Relaxed structures: Im-3m K(111) on R-3m CdCl2(0001)

1 cell of K(111) on 4 of CdCl2(0001), with [01-1] along [1-210]; the film is strained by +2.4% and +2.4% in the plane and −0.6% along its normal. The learned potential PET-MAD placed the film on the substrate, for up to three pairs of terminations. DFT then relaxed up to 6 Å on each side of the interface, with the rest of the substrate held and the rest of the film rigid, and the same atoms of each slab alone.

The interface (Cd16Cl32K8), relaxed in r2SCAN+rVV10:
56
Lattice="7.6803 0 0 -3.8401 6.6513 0 0 0 46.08" pbc="T T F"
Cl 1.917 1.107 7.077
Cl 5.757 1.107 7.077
Cl -0.003 4.432 7.077
Cl 3.837 4.432 7.077
Cd 1.918 3.325 8.521
Cd 5.758 3.325 8.521
Cd -0.002 6.651 8.521
Cd 3.838 6.651 8.521
Cl -0.003 2.217 9.956
Cl 3.838 2.217 9.956
Cl -1.923 5.542 9.956
Cl 1.918 5.542 9.956
Cl 0 0 12.918
Cl 3.84 0 12.918
Cl -1.92 3.326 12.918
Cl 1.92 3.326 12.918
Cd 0 2.217 14.357
Cd 3.84 2.217 14.357
Cd -1.92 5.543 14.357
Cd 1.92 5.543 14.357
Cl 1.92 1.109 15.797
Cl 5.76 1.109 15.797
Cl 0 4.434 15.797
Cl 3.84 4.434 15.797
Cl 0 2.217 18.71
Cl 3.84 2.217 18.71
Cl -1.92 5.543 18.71
Cl 1.92 5.543 18.71
Cd 1.92 1.109 20.149
Cd 5.76 1.109 20.149
Cd 0 4.434 20.149
Cd 3.84 4.434 20.149
Cl 0 0 21.589
Cl 3.84 0 21.589
Cl -1.92 3.326 21.589
Cl 1.92 3.326 21.589
Cl 5.758 1.061 24.442
Cl 0.042 4.459 24.442
Cl 3.797 4.459 24.44
Cl 1.92 1.109 24.572
Cd -1.921 3.326 25.701
Cd 1.921 3.366 25.921
Cd 0.035 6.63 25.922
Cd 3.805 6.631 25.92
Cl -0.036 2.238 27.482
Cl 3.878 2.235 27.484
Cl -1.917 5.497 27.484
Cl 1.922 5.541 27.515
K 1.914 1.108 29.612
K 5.752 3.316 29.882
K 1.856 5.495 31.78
K 1.76 1.003 33.665
K 5.597 3.208 34.718
K 1.755 5.424 36.513
K 1.753 0.985 37.829
K 5.592 3.203 39.063

The strained slab of Im-3m K(111) alone (K8), relaxed in r2SCAN+rVV10:
8
Lattice="7.6803 0 0 -3.8401 6.6513 0 0 0 23.04" pbc="T T F"
K 1.715 0.973 6.569
K 5.546 3.184 7.691
K 1.712 5.402 9.129
K 1.722 0.973 10.904
K 5.569 3.191 12.126
K 1.727 5.407 13.921
K 1.725 0.968 15.237
K 5.564 3.186 16.471
